Relaxed crystal structures

Ag3ScZrTe5 (R3m), relaxed in r2SCAN+rVV10:
{"group": "R3m", "cell": {"a": 4.128, "c": 54.33}, "sites": [["Ag", "3a", 0, 0, 0], ["Ag", "3a", 0, 0, 0.1287], ["Ag", "3a", 0, 0, 0.5193], ["Sc", "3a", 0, 0, 0.0634], ["Zr", "3a", 0, 0, 0.9346], ["Te", "3a", 0, 0, 0.2999], ["Te", "3a", 0, 0, 0.4272], ["Te", "3a", 0, 0, 0.5699], ["Te", "3a", 0, 0, 0.6982], ["Te", "3a", 0, 0, 0.8263]]}

Ag3ScZrTe5 (C2/m), relaxed in r2SCAN+rVV10:
{"group": "C2/m", "cell": {"a": 7.274, "b": 20.873, "c": 7.352, "beta": 108.64}, "sites": [["Ag", "2a", 0, 0, 0], ["Sc", "4g", 0, 0.1992, 0], ["Zr", "4g", 0, 0.4005, 0], ["Ag", "2d", 0, 0.5, 0.5], ["Ag", "4h", 0, 0.0995, 0.5], ["Ag", "4h", 0, 0.3074, 0.5], ["Te", "4i", 0.2342, 0.5, 0.248], ["Te", "8j", 0.2457, 0.102, 0.2409], ["Te", "8j", 0.2483, 0.3006, 0.2411]]}

Ag3ScZrTe5 (C2/m), relaxed in r2SCAN+rVV10:
{"group": "C2/m", "cell": {"a": 7.312, "b": 20.954, "c": 6.809, "beta": 89.87}, "sites": [["Ag", "2a", 0, 0, 0], ["Sc", "4g", 0, 0.1983, 0], ["Zr", "4g", 0, 0.4011, 0], ["Ag", "2c", 0, 0, 0.5], ["Ag", "4h", 0, 0.1999, 0.5], ["Ag", "4h", 0, 0.3994, 0.5], ["Te", "4i", 0.1599, 0.5, 0.2462], ["Te", "8j", 0.1705, 0.1019, 0.2482], ["Te", "8j", 0.1672, 0.3001, 0.2421]]}

Ag3ScZrTe5 (C2/m), relaxed in r2SCAN+rVV10:
{"group": "C2/m", "cell": {"a": 7.338, "b": 21.488, "c": 7.23, "beta": 89.42}, "sites": [["Sc", "4g", 0, 0.2015, 0], ["Zr", "4g", 0, 0.3886, 0], ["Ag", "4i", 0.1592, 0.5, 0.6086], ["Ag", "8j", 0.178, 0.1013, 0.6002], ["Te", "4i", 0.1745, 0.5, 0.1994], ["Te", "8j", 0.1723, 0.106, 0.2194], ["Te", "8j", 0.161, 0.2961, 0.2358]]}

Ag3ScZrTe5 (Cm), relaxed in r2SCAN+rVV10:
{"group": "Cm", "cell": {"a": 7.355, "b": 21.332, "c": 7.168, "beta": 84.09}, "sites": [["Ag", "2a", 0, 0, 0.04], ["Sc", "4b", -0.0255, 0.2034, 0.317], ["Zr", "4b", -0.009, 0.3952, 0.3451], ["Ag", "2a", 0.0586, 0.5, 0.7191], ["Ag", "4b", 0.1103, 0.0965, 0.7434], ["Ag", "4b", -0.0168, 0.3656, 0.8159], ["Te", "2a", 0.1282, 0.5, 0.091], ["Te", "4b", 0.178, 0.1089, 0.1089], ["Te", "4b", 0.1672, 0.3011, 0.0907], ["Te", "2a", 0.7656, 0.5, 0.5147], ["Te", "4b", 0.7892, 0.1027, 0.5618], ["Te", "4b", 0.7791, 0.2949, 0.557]]}

Ag3ScZrTe5 (C2221), relaxed in r2SCAN+rVV10:
{"group": "C222_1", "cell": {"a": 7.442, "b": 21, "c": 6.684}, "sites": [["Ag", "4b", 0, 0.0027, 0.25], ["Sc", "4b", 0, 0.1987, 0.25], ["Zr", "4b", 0, 0.3999, 0.25], ["Ag", "4b", 0, 0.6005, 0.25], ["Ag", "4b", 0, 0.7978, 0.25], ["Te", "4a", 0.659, 0, 0], ["Te", "8c", 0.1731, 0.1031, -0.0022], ["Te", "8c", 0.1673, 0.2994, 0.008]]}

Ag3ScZrTe5 (Pnma), relaxed in r2SCAN+rVV10:
{"group": "Pnma", "cell": {"a": 6.923, "b": 4.175, "c": 36.208}, "sites": [["Sc", "4c", -0.0095, 0.25, 0.0487], ["Zr", "4c", 0.0142, 0.75, 0.1589], ["Ag", "4c", 0.5122, 0.25, 0.0499], ["Ag", "4c", 0.4849, 0.75, 0.1457], ["Ag", "4c", 0.0344, 0.25, 0.2329], ["Te", "4c", 0.2569, 0.75, -0.1807], ["Te", "4c", 0.2386, 0.25, -0.0845], ["Te", "4c", 0.2456, 0.75, 0.0183], ["Te", "4c", 0.2258, 0.25, 0.1161], ["Te", "4c", 0.2895, 0.75, 0.2158]]}

Ag3ScZrTe5 (P21/m), relaxed in r2SCAN+rVV10:
{"group": "P2_1/m", "cell": {"a": 6.887, "b": 4.19, "c": 18.586, "beta": 88.77}, "sites": [["Sc", "2e", -0.0149, 0.25, 0.0947], ["Zr", "2e", -0.0199, 0.75, 0.3114], ["Ag", "2e", 0.5037, 0.25, 0.0984], ["Ag", "2e", 0.4587, 0.75, 0.2791], ["Ag", "2e", 0.0015, 0.25, 0.4461], ["Te", "2e", -0.295, 0.25, 0.3515], ["Te", "2e", -0.2489, 0.75, 0.1636], ["Te", "2e", 0.2444, 0.75, 0.0358], ["Te", "2e", 0.2037, 0.25, 0.2282], ["Te", "2e", 0.2557, 0.75, 0.4228]]}

AgScZrTe4 (P2/m), relaxed in r2SCAN+rVV10:
{"group": "P2/m", "cell": {"a": 7.105, "b": 4.096, "c": 13.706, "beta": 90.2}, "sites": [["Ag", "1a", 0, 0, 0], ["Ag", "1h", 0.5, 0.5, 0.5], ["Zr", "2m", -0.0105, 0, 0.2481], ["Sc", "2n", 0.5142, 0.5, 0.2522], ["Te", "2m", 0.3322, 0, 0.3717], ["Te", "2n", 0.8479, 0.5, 0.3781], ["Te", "2m", 0.6652, 0, 0.1234], ["Te", "2n", 0.1781, 0.5, 0.1282]]}

Ag3ScZrTe5 (P-1), relaxed in r2SCAN+rVV10:
{"group": "P-1", "cell": {"a": 6.873, "b": 4.165, "c": 74.677, "alpha": 89.26, "beta": 90.04, "gamma": 90.07}, "sites": [["Sc", "2i", 0.0011, 0.2443, 0.0243], ["Zr", "2i", -0.0003, 0.7333, 0.0715], ["Sc", "2i", -0.0004, 0.2222, 0.1188], ["Zr", "2i", -0.0003, 0.7111, 0.166], ["Sc", "2i", -0.0001, 0.2001, 0.2132], ["Zr", "2i", -0.0009, 0.689, 0.2605], ["Sc", "2i", -0.0049, 0.1779, 0.3074], ["Zr", "2i", -0.0164, 0.6665, 0.3563], ["Ag", "2i", 0.4976, 0.2441, 0.0246], ["Ag", "2i", 0.4997, 0.2222, 0.1188], ["Ag", "2i", 0.4996, 0.2, 0.2133], ["Ag", "2i", 0.4949, 0.1779, 0.3083], ["Te", "2i", 0.245, 0.7484, 0.0079], ["Te", "2i", 0.2482, 0.2372, 0.0565], ["Te", "2i", 0.248, 0.7262, 0.1028], ["Te", "2i", 0.2478, 0.2151, 0.1509], ["Te", "2i", 0.2484, 0.7041, 0.1972], ["Te", "2i", 0.2476, 0.1929, 0.2454], ["Te", "2i", 0.2471, 0.6819, 0.2918], ["Te", "2i", 0.2294, 0.1707, 0.3404], ["Te", "2i", 0.2625, 0.6631, 0.3865], ["Te", "2i", -0.2467, 0.7403, 0.0402], ["Te", "2i", -0.2487, 0.2293, 0.0866], ["Te", "2i", -0.2488, 0.7182, 0.1348], ["Te", "2i", -0.2485, 0.2072, 0.1811], ["Te", "2i", -0.2485, 0.6961, 0.2292], ["Te", "2i", -0.2508, 0.185, 0.2753], ["Te", "2i", -0.2501, 0.6741, 0.3234], ["Te", "2i", -0.2946, 0.1652, 0.3668], ["Ag", "2i", -0.0173, 0.1583, 0.3931], ["Ag", "2i", 0.0318, 0.6501, 0.4198], ["Ag", "2i", -0.3265, 0.6597, 0.3977], ["Ag", "2i", 0.3416, 0.1706, 0.4137], ["Te", "2i", -0.2675, 0.1604, 0.4259], ["Te", "2i", 0.2649, 0.8662, 0.4493], ["Te", "2i", -0.2672, 0.3591, 0.4885], ["Ag", "2i", -0.0378, 0.3814, 0.4558], ["Ag", "2i", 0.0328, 0.8763, 0.4819], ["Ag", "2i", -0.3432, 0.8634, 0.4618], ["Ag", "2i", 0.3414, 0.3572, 0.4758]]}

Ag3ScZrTe5 (Pm), relaxed in r2SCAN+rVV10:
{"group": "Pm", "cell": {"a": 6.884, "b": 4.167, "c": 18.519, "beta": 90.17}, "sites": [["Sc", "1a", 0, 0, 0.099], ["Zr", "1b", 0.0083, 0.5, -0.0882], ["Zr", "1b", -0.0068, 0.5, 0.2974], ["Sc", "1a", 0.0206, 0, -0.2906], ["Ag", "1a", 0.5044, 0, 0.1027], ["Ag", "1a", 0.5268, 0, -0.2654], ["Ag", "1a", 0.3378, 0, 0.5334], ["Ag", "1b", -0.3195, 0.5, 0.4607], ["Ag", "1a", -0.0071, 0, 0.4419], ["Ag", "1b", 0.0209, 0.5, 0.5498], ["Te", "1a", -0.2877, 0, 0.3369], ["Te", "1b", 0.2912, 0.5, -0.3413], ["Te", "1b", -0.2423, 0.5, 0.1628], ["Te", "1a", 0.248, 0, -0.1516], ["Te", "1b", 0.255, 0.5, 0.0364], ["Te", "1a", -0.2461, 0, -0.0324], ["Te", "1a", 0.2345, 0, 0.2307], ["Te", "1b", -0.2178, 0.5, -0.222], ["Te", "1b", 0.2721, 0.5, 0.4168], ["Te", "1a", -0.2533, 0, -0.4214]]}

Ag3ScZrTe5 (P21/m), relaxed in r2SCAN+rVV10:
{"group": "P2_1/m", "cell": {"a": 6.866, "b": 4.163, "c": 36.829, "beta": 90.69}, "sites": [["Sc", "2e", 0.003, 0.25, 0.0493], ["Sc", "2e", 0.0051, 0.75, 0.1472], ["Zr", "2e", -0.0019, 0.25, 0.2473], ["Zr", "2e", 0.0095, 0.75, 0.4493], ["Ag", "2e", 0.5013, 0.25, 0.0494], ["Ag", "2e", 0.502, 0.75, 0.1504], ["Ag", "2e", -0.0029, 0.75, 0.3202], ["Ag", "2e", 0.319, 0.75, 0.3715], ["Ag", "2e", 0.0155, 0.25, 0.3766], ["Ag", "2e", -0.3083, 0.25, 0.3257], ["Te", "2e", 0.2443, 0.75, 0.0163], ["Te", "2e", 0.2526, 0.25, 0.1152], ["Te", "2e", 0.2391, 0.75, 0.2147], ["Te", "2e", 0.2733, 0.25, 0.3095], ["Te", "2e", -0.2403, 0.75, 0.082], ["Te", "2e", -0.2365, 0.25, 0.1795], ["Te", "2e", -0.2861, 0.75, 0.2665], ["Te", "2e", -0.2629, 0.75, 0.387], ["Te", "2e", 0.2969, 0.25, 0.4307], ["Te", "2e", -0.2313, 0.25, 0.4813]]}

Ag3ScZrTe5 (P21/m), relaxed in r2SCAN+rVV10:
{"group": "P2_1/m", "cell": {"a": 13.808, "b": 4.128, "c": 28.184, "beta": 95.81}, "sites": [["Sc", "2e", 0.1283, 0.25, -0.0002], ["Sc", "2e", 0.3709, 0.75, -0.0005], ["Te", "2e", 0.3066, 0.25, 0.0629], ["Te", "2e", 0.557, 0.75, 0.0603], ["Te", "2e", 0.8098, 0.25, 0.0621], ["Te", "2e", 0.0517, 0.75, 0.0599], ["Ag", "2e", 0.1364, 0.25, 0.1217], ["Ag", "2e", 0.4057, 0.75, 0.1246], ["Ag", "2e", 0.6627, 0.25, 0.1238], ["Te", "2e", 0.9892, 0.25, 0.1889], ["Te", "2e", 0.2442, 0.75, 0.1843], ["Te", "2e", 0.5066, 0.25, 0.1879], ["Te", "2e", 0.7519, 0.75, 0.1939], ["Zr", "2e", 0.1767, 0.25, 0.2479], ["Sc", "2e", 0.4274, 0.75, 0.2475], ["Zr", "2e", 0.6811, 0.25, 0.2565], ["Zr", "2e", 0.935, 0.75, 0.2544], ["Te", "2e", 0.3569, 0.25, 0.3047], ["Te", "2e", 0.6034, 0.75, 0.316], ["Te", "2e", 0.8645, 0.25, 0.316], ["Te", "2e", 0.1181, 0.75, 0.3132], ["Te", "2e", 0.0647, 0.25, 0.4265], ["Te", "2e", 0.4008, 0.25, 0.4284], ["Te", "2e", 0.7395, 0.25, 0.4293], ["Ag", "2e", 0.902, 0.75, 0.4307], ["Ag", "2e", 0.234, 0.75, 0.4258], ["Ag", "2e", 0.5675, 0.75, 0.4221], ["Ag", "2e", 0.9142, 0.25, 0.5019], ["Ag", "2e", 0.2543, 0.25, 0.4984], ["Ag", "2e", 0.581, 0.25, 0.4965]]}

Ag3ScZrTe5 (P21/m), relaxed in r2SCAN:
{"group": "P2_1/m", "cell": {"a": 6.926, "b": 4.19, "c": 18.547, "beta": 91.09}, "sites": [["Sc", "2e", -0.0001, 0.25, 0.0967], ["Zr", "2e", -0.005, 0.75, 0.2972], ["Ag", "2e", 0.4979, 0.25, 0.1033], ["Ag", "2e", 0.314, 0.25, 0.5468], ["Ag", "2e", -0.0074, 0.25, 0.4441], ["Te", "2e", -0.2854, 0.25, 0.3356], ["Te", "2e", -0.2384, 0.75, 0.1611], ["Te", "2e", 0.247, 0.75, 0.034], ["Te", "2e", 0.2311, 0.25, 0.232], ["Te", "2e", 0.2664, 0.75, 0.4227]]}

Ag3ScZrTe5 (C2/m), relaxed in r2SCAN+rVV10:
{"group": "C2/m", "cell": {"a": 70.467, "b": 4.21, "c": 7.403, "beta": 93.12}, "sites": [["Ag", "4i", 0.0119, 0, 0.1615], ["Ag", "4i", 0.0886, 0, 0.5554], ["Ag", "4i", 0.2498, 0, 0.7469], ["Ag", "4i", 0.3415, 0, 0.7874], ["Ag", "4i", 0.3617, 0, 0.133], ["Ag", "4i", 0.4374, 0, 0.5462], ["Sc", "4i", 0.2017, 0, 0.7301], ["Sc", "4i", 0.2978, 0, 0.7765], ["Zr", "4i", 0.1058, 0, 0.9478], ["Zr", "4i", 0.4564, 0, 0.9355], ["Te", "4i", 0.0287, 0, 0.8285], ["Te", "4i", 0.0723, 0, 0.2025], ["Te", "4i", 0.1274, 0, 0.643], ["Te", "4i", 0.1786, 0, 0.3885], ["Te", "4i", 0.2257, 0, 0.0705], ["Te", "4i", 0.275, 0, 0.429], ["Te", "4i", 0.3215, 0, 0.1226], ["Te", "4i", 0.3806, 0, 0.8079], ["Te", "4i", 0.4226, 0, 0.1917], ["Te", "4i", 0.4764, 0, 0.6204]]}

Ag3ScZrTe5 (C2/m), relaxed in r2SCAN:
{"group": "C2/m", "cell": {"a": 35.707, "b": 4.256, "c": 7.674, "beta": 99.06}, "sites": [["Ag", "4i", 0.0243, 0, 0.1675], ["Ag", "4i", 0.1756, 0, 0.6295], ["Ag", "4i", 0.375, 0, 0.4971], ["Sc", "4i", 0.2063, 0, 0.0342], ["Zr", "4i", 0.4116, 0, 0.8974], ["Te", "4i", 0.0575, 0, 0.8634], ["Te", "4i", 0.1458, 0, 0.2665], ["Te", "4i", 0.2536, 0, 0.7576], ["Te", "4i", 0.3467, 0, 0.1372], ["Te", "4i", 0.4523, 0, 0.6135]]}
